Relaxed structures: Pmmn Cu3Sn(100) on Fm-3m CoSi2(111)

4 cells of Cu3Sn(100) on 9 of CoSi2(111), with [01-2] along [10-1]; the film is strained by +3.1% and +2.5% in the plane and −2.3% along its normal. The learned potential PET-MAD placed the film on the substrate, for up to three pairs of terminations. DFT then relaxed up to 6 Å on each side of the interface, with the rest of the substrate held and the rest of the film rigid, and the same atoms of each slab alone.

The interface (36 Co, 72 Cu, 72 Si and 24 Sn atoms), relaxed in r2SCAN+rVV10:
204
Lattice="11.2598 0 0 -5.6299 9.7513 0 0 0 36" pbc="T T F"
Si -0.005 2.168 6.505
Si 3.748 2.168 6.505
Si 7.501 2.168 6.505
Si -1.882 5.418 6.505
Si 1.871 5.418 6.505
Si 5.625 5.418 6.505
Si -3.759 8.669 6.505
Si -0.005 8.669 6.505
Si 3.748 8.669 6.505
Co 1.872 3.248 7.122
Co 5.626 3.248 7.122
Co 9.379 3.248 7.122
Co -0.004 6.499 7.122
Co 3.749 6.499 7.122
Co 7.502 6.499 7.122
Co -1.881 9.749 7.122
Co 1.872 9.749 7.122
Co 5.626 9.749 7.122
Si 1.873 1.083 7.899
Si 5.626 1.083 7.899
Si 9.379 1.083 7.899
Si -0.004 4.333 7.899
Si 3.749 4.333 7.899
Si 7.503 4.333 7.899
Si -1.88 7.584 7.899
Si 1.873 7.584 7.899
Si 5.626 7.584 7.899
Si 3.75 0.002 9.422
Si 7.504 0.002 9.422
Si 11.257 0.002 9.422
Si 1.874 3.252 9.422
Si 5.627 3.252 9.422
Si 9.38 3.252 9.422
Si -0.003 6.502 9.422
Si 3.75 6.502 9.422
Si 7.504 6.502 9.422
Co 1.87 1.084 10.195
Co 5.623 1.084 10.195
Co 9.377 1.084 10.195
Co -0.007 4.334 10.195
Co 3.747 4.334 10.195
Co 7.5 4.334 10.195
Co -1.883 7.585 10.195
Co 1.87 7.585 10.195
Co 5.623 7.585 10.195
Si -0.003 2.168 10.962
Si 3.75 2.168 10.962
Si 7.503 2.168 10.962
Si -1.88 5.418 10.962
Si 1.873 5.418 10.962
Si 5.626 5.418 10.962
Si -3.757 8.669 10.962
Si -0.004 8.669 10.962
Si 3.75 8.669 10.962
Si 1.867 1.086 12.486
Si 5.645 1.077 12.494
Si 9.366 1.062 12.491
Si 0.008 4.348 12.49
Si 3.751 4.349 12.495
Si 7.498 4.332 12.494
Si -1.867 7.567 12.493
Si 1.868 7.583 12.489
Si 5.609 7.569 12.494
Co -0.032 2.179 13.242
Co 3.764 2.173 13.229
Co -3.758 8.65 13.223
Co 7.514 2.164 13.277
Co -1.873 5.401 13.27
Co 1.878 5.44 13.281
Co 5.618 5.416 13.293
Co 3.727 8.645 13.282
Co 0.004 8.661 13.278
Si 1.876 3.248 13.948
Si 5.625 9.742 13.942
Si 5.63 3.247 14.028
Si 7.505 6.493 14.014
Si -1.886 9.75 13.962
Si 9.375 3.247 14.052
Si 0 6.501 14.053
Si 3.756 6.492 14.084
Si 1.87 9.743 14.056
Si -0.016 2.164 15.482
Si 3.755 2.157 15.473
Si 7.52 2.151 15.516
Si -1.859 5.399 15.504
Si 1.904 5.424 15.548
Si 3.751 8.623 15.548
Si -3.753 8.657 15.466
Si -0.027 8.673 15.539
Si 5.621 5.415 15.568
Co 3.705 0.015 16.25
Co 1.88 3.225 16.205
Co -5.619 9.74 16.198
Co -3.713 6.493 16.326
Co 7.496 0.015 16.421
Co 5.646 3.212 16.356
Co -0.024 6.485 16.418
Co 9.38 3.241 16.506
Co 3.769 6.479 16.503
Si 9.452 1.009 16.895
Si 1.805 1.107 16.925
Si 0.088 4.292 16.896
Si 7.484 4.343 16.92
Si -1.914 7.635 16.947
Si 1.838 7.601 16.881
Si 5.555 1.073 16.955
Si 3.72 4.224 16.953
Si 5.705 7.648 16.956
Cu 7.442 2.148 18.148
Cu -1.903 5.453 18.109
Cu 0.315 0.028 18.683
Cu 1.96 2.902 18.692
Cu -3.796 7.421 18.749
Cu 4.736 2.745 18.759
Sn 3.579 0.061 18.851
Cu -0.556 7.422 18.907
Cu 0.767 9.716 18.903
Cu 8.859 0.152 18.972
Sn -1.018 2.723 18.98
Cu 0.501 5.179 18.999
Cu 4.829 7.298 19.034
Cu 3.533 5.076 19.057
Sn 6.273 4.965 19.252
Sn 2.179 7.352 19.425
Cu 0.767 1.661 20.798
Cu 3.306 1.794 20.82
Cu -3.697 9.149 20.806
Sn 6.21 1.847 20.906
Sn -2.29 6.607 20.891
Cu 8.956 1.78 21.039
Sn 1.9 4.2 21.045
Cu 6.333 6.942 21.047
Cu -0.556 8.938 20.957
Sn 4.768 9.165 21.018
Cu 4.604 3.964 21.064
Cu 7.921 4.034 21.058
Cu -0.865 4.271 21.059
Cu 0.361 6.556 21.12
Cu 1.969 9.334 21.111
Cu 3.893 6.37 21.185
Sn 3.478 0.097 23.037
Cu 0.746 0.154 23.034
Cu 2.051 2.416 23.042
Cu 6.223 0.076 23.104
Cu 8.865 0.264 23.127
Sn -0.732 2.526 23.121
Cu 4.625 2.586 23.099
Cu 7.707 2.57 23.109
Cu 3.495 4.93 23.131
Cu -2.184 4.955 23.109
Sn 6.258 4.997 23.053
Cu 0.392 5.113 23.134
Sn 2.076 7.414 23.07
Cu 4.947 7.434 23.124
Cu -0.769 7.488 23.102
Cu -3.721 7.605 23.091
Sn 6.19 1.782 25.128
Sn 1.967 4.22 25.128
Sn -2.255 6.657 25.128
Sn 4.782 9.095 25.128
Cu 0.782 1.654 25.214
Cu 3.38 1.826 25.191
Cu 8.969 1.76 25.191
Cu 7.82 4.092 25.214
Cu 4.747 4.198 25.191
Cu -0.842 4.263 25.191
Cu 3.597 6.53 25.214
Cu 0.524 6.636 25.191
Cu 6.195 6.701 25.191
Cu -0.625 8.967 25.214
Cu -3.698 9.074 25.191
Cu 1.973 9.139 25.191
Cu 8.978 0.177 27.227
Cu 4.756 2.615 27.227
Cu 0.533 5.053 27.227
Cu -3.689 7.49 27.227
Cu 0.574 0.06 27.252
Sn 3.428 0.13 27.297
Cu 6.286 0.192 27.251
Cu 7.612 2.498 27.252
Sn -0.795 2.568 27.297
Cu 2.064 2.63 27.251
Cu 3.389 4.935 27.252
Sn 6.243 5.006 27.297
Cu -2.159 5.068 27.251
Cu -0.833 7.373 27.252
Sn 2.02 7.444 27.297
Cu 4.879 7.506 27.251
Cu 0.859 1.615 29.22
Cu 7.897 4.053 29.22
Cu 3.674 6.491 29.22
Cu -0.548 8.928 29.22
Cu 8.907 1.684 29.26
Cu 3.415 1.92 29.261
Cu 4.684 4.122 29.26
Cu -0.808 4.358 29.261
Cu 0.462 6.559 29.26
Cu 6.23 6.796 29.261
Cu -3.76 8.997 29.26
Cu 2.007 9.234 29.261
Sn 6.175 1.794 29.576
Sn 1.952 4.232 29.576
Sn -2.27 6.67 29.576
Sn 4.767 9.107 29.576

The strained slab of Pmmn Cu3Sn(100) alone (72 Cu and 24 Sn atoms), relaxed in r2SCAN+rVV10:
96
Lattice="11.2598 0 0 -5.6299 9.7513 0 0 0 24" pbc="T T F"
Sn 3.498 0.072 6.559
Sn -0.735 2.496 6.557
Sn 6.318 4.955 6.559
Sn 2.103 7.411 6.557
Cu 6.318 0.001 6.881
Cu 0.658 0.107 6.874
Cu 8.888 0.217 6.916
Cu 1.994 2.264 6.879
Cu 7.789 2.55 6.881
Cu 4.512 2.743 6.941
Cu -2.232 4.76 6.87
Cu 3.666 5.164 6.879
Cu 4.868 7.397 6.874
Cu -3.864 7.579 6.936
Cu -0.607 7.575 6.87
Cu 0.259 5.2 6.964
Sn 6.193 1.773 8.841
Sn 2.007 4.189 8.753
Sn -2.199 6.617 8.803
Cu 0.665 1.693 8.904
Cu 3.362 1.67 8.896
Cu 9.076 1.802 8.894
Cu -0.872 4.074 8.885
Cu 7.709 4.126 8.899
Cu 4.866 4.277 8.895
Cu 6.176 6.544 8.876
Cu 3.498 6.6 8.904
Cu 0.666 6.742 8.885
Cu -0.717 9.035 8.899
Cu 1.981 9.012 8.894
Sn 4.81 9.072 8.918
Cu -3.579 9.154 8.876
Cu 6.268 0.024 10.949
Cu 8.814 0.261 10.939
Cu 2.054 2.504 10.932
Cu 7.743 2.583 10.949
Cu 4.612 2.687 10.923
Cu -2.158 4.916 10.94
Cu 3.489 4.991 10.932
Cu 0.417 5.108 10.892
Cu -0.707 7.434 10.94
Cu -3.822 7.556 10.902
Sn 3.497 0.078 11.02
Cu 0.743 0.154 10.963
Sn -0.728 2.519 11.024
Sn 6.313 4.955 11.02
Cu 4.87 7.302 10.963
Sn 2.086 7.393 11.024
Sn 6.197 1.77 12.987
Sn 1.974 4.208 12.987
Sn -2.248 6.646 12.987
Sn 4.789 9.084 12.987
Cu 0.789 1.642 13.073
Cu 8.976 1.748 13.051
Cu 3.387 1.814 13.051
Cu 7.826 4.08 13.073
Cu 4.753 4.186 13.051
Cu -0.836 4.252 13.051
Cu 3.604 6.518 13.073
Cu 0.531 6.624 13.051
Cu 6.202 6.689 13.051
Cu -0.618 8.956 13.073
Cu -3.692 9.062 13.051
Cu 1.979 9.127 13.051
Cu 0.581 0.048 15.112
Cu 6.293 0.18 15.11
Cu 8.985 0.165 15.087
Cu 7.619 2.486 15.112
Cu 2.071 2.618 15.11
Cu 4.763 2.603 15.087
Cu 3.396 4.923 15.112
Cu 0.54 5.041 15.087
Cu -2.152 5.056 15.11
Cu -0.826 7.361 15.112
Cu -3.682 7.478 15.087
Cu 4.886 7.494 15.11
Sn 3.434 0.118 15.156
Sn -0.788 2.556 15.156
Sn 6.249 4.994 15.156
Sn 2.027 7.432 15.156
Cu 0.866 1.603 17.079
Cu 8.914 1.672 17.12
Cu 3.421 1.908 17.12
Cu 7.903 4.041 17.079
Cu 4.691 4.11 17.12
Cu -0.801 4.346 17.12
Cu 0.469 6.548 17.12
Cu 3.681 6.479 17.079
Cu 6.236 6.784 17.12
Cu -0.542 8.917 17.079
Cu -3.754 8.985 17.12
Cu 2.014 9.222 17.12
Sn 6.181 1.782 17.436
Sn 1.959 4.22 17.436
Sn -2.263 6.658 17.436
Sn 4.774 9.095 17.436
